Relaxed structures from a DFT study of interstitial H in amorphous Ga-Zn oxide (Ga:Zn = 1:1)

They can include metastable forms and reference structures, such as a clean host or a free molecule. Learned potentials proposed many of the starting structures, and made any amorphous part.

A periodic cell (Ga36HO90Zn36, charge -1), relaxed in r2SCAN:
163
Lattice="12.6973 0 0 0 12.6973 0 0 0 12.6973" pbc="T T T"
O 7.94 1.009 0.064
Zn 7.12 7.296 0.056
O 5.281 0.967 0.213
O 0.438 7.242 0.216
Zn 6.533 2.46 0.44
O 2.206 2.116 0.628
Ga 0.62 5.474 0.887
O 7.153 11.275 0.938
H 1.355 1.698 0.989
O 2.874 11.716 1.073
Zn 3.674 0.756 1.163
Zn 11.963 8.739 1.19
O 10.22 12.326 1.297
O 7.836 8.451 1.443
Ga 11.226 1.276 1.528
Zn 10.149 4.615 1.481
O 5.85 6.216 1.498
Zn 1.003 11.754 1.543
Ga 8.37 12.598 1.494
O 0.31 0.928 1.847
O 3.06 8.148 1.762
O 7.006 3.354 2.121
O 1.992 4.916 2.096
O 11.895 5.358 2.094
Ga 6.88 9.835 2.146
O 0.492 9.962 2.064
Zn 2.683 3.204 2.249
O 10.43 2.8 2.268
O 8.736 5.751 2.325
Ga 6.969 5.154 2.524
O 10.736 7.969 2.511
Zn 4.681 7.414 2.582
Ga 8.951 7.592 2.615
O 3.772 1.841 2.845
Ga 1.794 8.928 2.799
O 7.893 0.695 3.059
O 5.503 9.096 3.098
Ga 11.775 6.701 3.341
O 0.834 7.387 3.365
O 7.939 10.623 3.409
Ga 7.425 2.378 3.61
Ga 2.014 5.967 3.6
O 4.924 11.937 3.709
Zn 0.538 1.063 3.786
O 11.27 0.852 3.885
O 1.977 12.423 3.911
Zn 6.777 12.143 4.035
Ga 3.688 0.532 4.11
Ga 10.449 2.511 4.09
O 3.701 6.421 4.071
O 6.463 5.248 4.278
O 2.489 9.671 4.348
Zn 4.41 10.151 4.287
O 8.414 7.984 4.406
O 8.797 2.971 4.704
Zn 10.71 11.992 4.894
O 1.499 2.185 5.021
O 6.209 2.201 4.988
O 1.091 5.248 5.001
Ga 1.474 11.041 4.992
O 11.244 6.502 5.059
Ga 8.199 9.87 5.082
O 12.408 10.976 5.282
O 11.493 3.365 5.42
Zn 7.218 6.63 5.37
O 9.981 10.208 5.415
Zn 5.695 3.985 5.512
Ga 0.64 3.638 5.678
Zn 9.803 7.536 5.843
O 7.294 11.513 5.795
O 3.923 0.75 5.927
Ga 3.891 6.468 5.903
Zn 0.353 6.738 6.14
O 9.783 0.485 6.182
O 5.507 7.317 6.193
O 4.527 10.05 6.334
Zn 5.693 0.868 6.405
Zn 10.508 4.92 6.412
O 8.788 5.977 6.45
Ga 11.476 9.782 6.477
Zn 2.192 1.249 6.618
Zn 8.064 2.717 6.563
O 4.245 4.767 6.662
O 2.358 7.094 6.67
Zn 11 1.808 6.818
O 7.59 9.001 6.752
O 1.877 11.711 6.796
O 12.659 8.468 7.004
Ga 8.385 12.367 6.999
Ga 5.765 8.906 7.075
O 6.811 4.041 7.313
O 9.785 3.221 7.449
O 7.214 1.07 7.525
O 12.667 1.124 7.474
O 1.016 3.729 7.474
Ga 3.371 10.802 7.541
O 10.175 8.463 7.597
O 11.744 5.944 7.66
O 11.445 11.09 7.783
Ga 0.278 12.046 7.774
Zn 8.078 5.554 8.141
Ga 5.422 4.914 8.167
Ga 8.686 9.361 8.228
Zn 2.795 3.674 8.315
Ga 2.307 7.782 8.348
O 8.698 11.21 8.35
O 2.561 1.643 8.514
Ga 11.714 7.688 8.56
O 2.45 9.591 8.565
O 4.372 11.863 8.655
O 6.41 6.33 8.787
Zn 0.153 5.023 8.901
O 5.727 9.127 8.928
Zn 0.509 2.318 8.951
Ga 9.715 3.247 9.278
O 3.742 7.024 9.253
O 4.302 4.24 9.425
O 0.932 7.023 9.389
Zn 6.972 1.211 9.52
Ga 3.668 0.602 9.575
O 0.486 11.792 9.622
O 8.908 4.835 9.702
Zn 11.239 10.869 9.684
O 11.514 3.384 9.782
Ga 5.445 7.51 9.83
O 8.771 1.832 9.917
O 1.615 4.276 9.934
O 12.141 9.151 9.889
Zn 5.501 10.787 9.881
O 5.137 1.627 10.015
O 8.619 9.233 10.061
Zn 1.249 9.94 10.062
O 10.951 6.918 10.302
Zn 8.481 11.165 10.321
Zn 2.789 5.755 10.362
O 6.882 12.143 10.531
O 0.719 1.881 10.881
Ga 4.437 3.086 10.985
O 10.171 11.88 10.986
O 2.751 12.484 11.017
Ga 0.908 0.094 11.136
Ga 9.741 5.7 11.079
Zn 12.64 7.562 11.098
Zn 9.777 8.451 11.376
Zn 9.445 1.121 11.543
Ga 2.035 3.129 11.577
O 5.619 7.281 11.601
O 2.272 9.504 11.639
Ga 11.759 3.238 11.653
O 5.012 10.824 11.774
O 5.659 3.874 12.106
O 8.85 6.902 12.08
O 10.433 4.457 12.238
O 2.999 6.018 12.228
Ga 3.242 10.973 12.159
Ga 6.196 12.223 12.298
O 11.072 1.705 12.4
O 0.549 4.074 12.405
O 0.072 11.805 12.417
Zn 4.879 5.625 12.533
Zn 2.529 7.846 12.638
O 10.8 9.539 12.591
Ga 10.992 11.341 12.572

A periodic cell (Ga36HO90Zn36, charge -1), relaxed in HSE06:
163
Lattice="12.6973 0 0 0 12.6973 0 0 0 12.6973" pbc="T T T"
O 7.942 1.01 0.062
Zn 7.124 7.294 0.056
O 5.289 0.954 0.225
O 0.436 7.233 0.212
Zn 6.531 2.458 0.442
O 2.198 2.115 0.634
Ga 0.617 5.473 0.891
O 7.156 11.276 0.94
H 1.355 1.694 0.994
O 2.868 11.723 1.067
Zn 3.677 0.76 1.17
Zn 11.952 8.743 1.194
O 10.217 12.338 1.287
O 7.837 8.448 1.447
Ga 11.232 1.281 1.522
Zn 10.155 4.616 1.484
O 5.851 6.215 1.497
Zn 0.998 11.748 1.527
Ga 8.368 12.603 1.485
O 0.307 0.924 1.849
O 3.046 8.15 1.774
O 7.007 3.356 2.126
O 1.985 4.923 2.102
O 11.897 5.364 2.098
Ga 6.886 9.832 2.143
O 0.491 9.958 2.067
Zn 2.68 3.207 2.236
O 10.445 2.799 2.273
O 8.732 5.756 2.316
Ga 6.97 5.155 2.518
O 10.733 7.959 2.511
Zn 4.676 7.418 2.58
Ga 8.95 7.592 2.619
Ga 1.784 8.927 2.811
O 3.76 1.843 2.852
O 7.882 0.695 3.045
O 5.494 9.11 3.077
Ga 11.775 6.702 3.343
O 0.831 7.387 3.377
O 7.938 10.612 3.408
Ga 7.428 2.374 3.606
Ga 2.009 5.968 3.605
O 4.921 11.95 3.737
Zn 0.536 1.057 3.788
O 11.272 0.854 3.893
O 1.98 12.431 3.938
Zn 6.783 12.134 4.023
Ga 3.685 0.544 4.122
Ga 10.454 2.507 4.09
O 3.693 6.422 4.071
O 6.471 5.259 4.269
O 2.483 9.681 4.347
Zn 4.408 10.157 4.282
O 8.417 7.987 4.405
O 8.801 2.952 4.699
Zn 10.719 11.989 4.901
O 1.482 2.191 5.025
O 6.212 2.212 4.979
O 1.087 5.246 5
Ga 1.477 11.045 5.004
O 11.243 6.506 5.056
Ga 8.212 9.873 5.082
O 12.415 10.973 5.291
O 11.49 3.364 5.422
Zn 7.221 6.636 5.37
O 9.994 10.192 5.413
Zn 5.699 3.998 5.496
Ga 0.635 3.642 5.682
Zn 9.801 7.535 5.846
O 7.314 11.513 5.782
O 3.919 0.784 5.931
Ga 3.895 6.477 5.898
Zn 0.351 6.743 6.137
O 9.791 0.477 6.188
O 5.506 7.33 6.189
O 4.532 10.053 6.343
Zn 5.692 0.899 6.398
Zn 10.507 4.925 6.414
O 8.787 5.979 6.458
Ga 11.484 9.786 6.483
Zn 2.183 1.252 6.618
Zn 8.068 2.722 6.564
O 4.255 4.781 6.644
O 2.364 7.094 6.668
Zn 11.001 1.806 6.816
O 7.593 9.013 6.754
O 1.879 11.701 6.807
O 12.656 8.469 7.007
Ga 8.384 12.372 6.99
Ga 5.771 8.91 7.077
O 6.804 4.037 7.307
O 7.216 1.067 7.521
O 12.663 1.116 7.487
O 9.787 3.217 7.457
O 1.012 3.723 7.475
Ga 3.371 10.79 7.548
O 10.181 8.47 7.597
O 11.746 5.952 7.658
O 11.457 11.088 7.788
Ga 0.284 12.046 7.781
Zn 8.064 5.542 8.144
Ga 5.412 4.909 8.151
Ga 8.698 9.374 8.217
Zn 2.783 3.653 8.338
Ga 2.311 7.769 8.346
O 8.699 11.218 8.337
O 2.557 1.632 8.52
Ga 11.716 7.691 8.557
O 2.452 9.575 8.559
O 4.354 11.849 8.67
O 6.396 6.319 8.776
Zn 0.153 5.024 8.894
O 5.721 9.116 8.928
Zn 0.502 2.315 8.959
Ga 9.715 3.247 9.282
O 3.739 7.013 9.252
O 4.305 4.227 9.412
O 0.939 7.014 9.388
Zn 6.971 1.202 9.519
Ga 3.663 0.597 9.58
O 0.494 11.786 9.625
O 8.918 4.836 9.7
Zn 11.258 10.865 9.688
O 11.509 3.381 9.79
Ga 5.441 7.497 9.821
O 8.765 1.844 9.926
O 1.61 4.268 9.935
O 12.151 9.141 9.889
Zn 5.495 10.777 9.888
O 5.13 1.62 10.014
O 8.637 9.249 10.045
Zn 1.26 9.931 10.059
O 10.952 6.916 10.296
Zn 8.489 11.178 10.305
Zn 2.781 5.751 10.367
O 6.88 12.133 10.537
O 0.719 1.872 10.885
Ga 4.439 3.084 10.975
O 10.176 11.879 10.984
O 2.748 12.479 11.018
Ga 0.911 0.089 11.136
Ga 9.741 5.705 11.075
Zn 12.638 7.546 11.091
Zn 9.774 8.454 11.367
Zn 9.448 1.126 11.545
Ga 2.027 3.121 11.575
O 5.633 7.271 11.586
O 2.277 9.507 11.643
Ga 11.757 3.251 11.656
O 5.008 10.824 11.78
O 5.653 3.866 12.1
O 8.845 6.907 12.06
O 10.437 4.471 12.236
O 3.009 6.024 12.224
Ga 3.242 10.974 12.163
Ga 6.194 12.214 12.3
O 11.069 1.724 12.404
O 0.549 4.077 12.405
O 0.06 11.813 12.413
Zn 4.887 5.626 12.526
O 10.799 9.546 12.587
Ga 10.985 11.344 12.572
Zn 2.524 7.845 12.653
